Relaxed structures from a DFT study of the reaction H2* → 2 H* on Al/Ni-terminated NiAl(110) precovered with 7.5 Al(CH3) per nm²

They can include metastable forms and reference structures, such as a clean host or a free molecule. Learned potentials proposed many of the starting structures, and made any amorphous part.

A slab (Al39C7H21Ni32), relaxed in rev-vdW-DF2 with the first 32 atoms held:
99
Lattice="9.9787 0 0 -3.3262 9.408 0 0 0 25" pbc="T T F"
Ni 0 0 6
Al 2.495 0 6
Ni 4.989 0 6
Al 7.484 0 6
Al -0.832 2.352 6
Ni 1.663 2.352 6
Al 4.158 2.352 6
Ni 6.652 2.352 6
Ni -1.663 4.704 6
Al 0.832 4.704 6
Ni 3.326 4.704 6
Al 5.821 4.704 6
Al -2.495 7.056 6
Ni 0 7.056 6
Al 2.495 7.056 6
Ni 4.989 7.056 6
Al 0.832 1.176 8.037
Ni 3.326 1.176 8.037
Al 5.821 1.176 8.037
Ni 8.316 1.176 8.037
Ni 0 3.528 8.037
Al 2.495 3.528 8.037
Ni 4.989 3.528 8.037
Al 7.484 3.528 8.037
Al -0.832 5.88 8.037
Ni 1.663 5.88 8.037
Al 4.158 5.88 8.037
Ni 6.653 5.88 8.037
Ni -1.663 8.232 8.037
Al 0.832 8.232 8.037
Ni 3.326 8.232 8.037
Al 5.821 8.232 8.037
Ni 1.677 2.312 10.04
Ni 3.319 4.7 10.04
Ni 4.997 7.044 10.041
Al 2.509 7.094 9.967
Al 4.149 9.396 9.991
Ni 0.018 0.025 10.078
Ni 4.982 0.041 10.058
Al -0.806 2.399 10.101
Al 4.168 2.358 10.087
Ni 6.665 2.364 10.088
Al 0.781 4.657 10.071
Al 5.801 4.688 10.096
Ni -0.027 7.028 10.057
Al 7.473 7.064 10.095
Al -0.822 9.397 10.079
Ni 8.27 4.732 10.161
Ni 1.728 5.945 11.835
Ni 8.289 1.092 11.912
Ni 3.347 8.224 11.929
Al 2.42 3.545 12.014
Al 4.117 5.889 12.144
Ni 6.567 5.882 12.138
Al 0.914 8.189 12.054
Ni -1.673 8.266 12.14
Al 5.788 8.25 12.117
Ni 3.385 1.133 12.154
Al 5.873 1.142 12.187
Al 0.826 1.217 12.166
Ni 4.944 3.496 12.199
Al 7.491 3.479 12.162
Al -0.772 5.931 12.179
Ni 0.008 3.56 12.7
Al 8.753 1.853 14.03
Al 3.82 2.506 14.045
Al 1.361 5.189 13.969
Al -0.651 9.26 14.021
Al 5.902 4.559 14.107
Al 7.436 7.076 14.056
Al -1.318 4.591 14.515
H 3.137 6.057 15.545
C 2.045 5.962 15.648
H 1.648 6.983 15.736
H 7.959 0.236 15.845
C 6.78 7.686 15.836
C 8.257 1.295 15.86
H 2.118 2.172 15.946
C 3.134 2.597 15.906
H 5.707 7.449 15.923
C -0.208 8.83 15.904
H -3.087 8.772 15.953
C 5.633 4.58 16.088
H -0.312 7.752 16.091
H 0.835 9.117 16.116
H 7.393 1.888 16.2
H 3.077 3.635 16.251
H 4.657 4.999 16.368
H 5.684 3.558 16.494
C -0.955 4.534 16.49
H 9.059 1.423 16.602
H 3.763 2.042 16.617
H 6.403 5.178 16.584
H 1.812 5.418 16.572
H -0.854 9.354 16.621
H -0.029 3.966 16.668
H 7.301 7.203 16.675
H -0.822 5.543 16.91
H 8.21 4.036 17.033
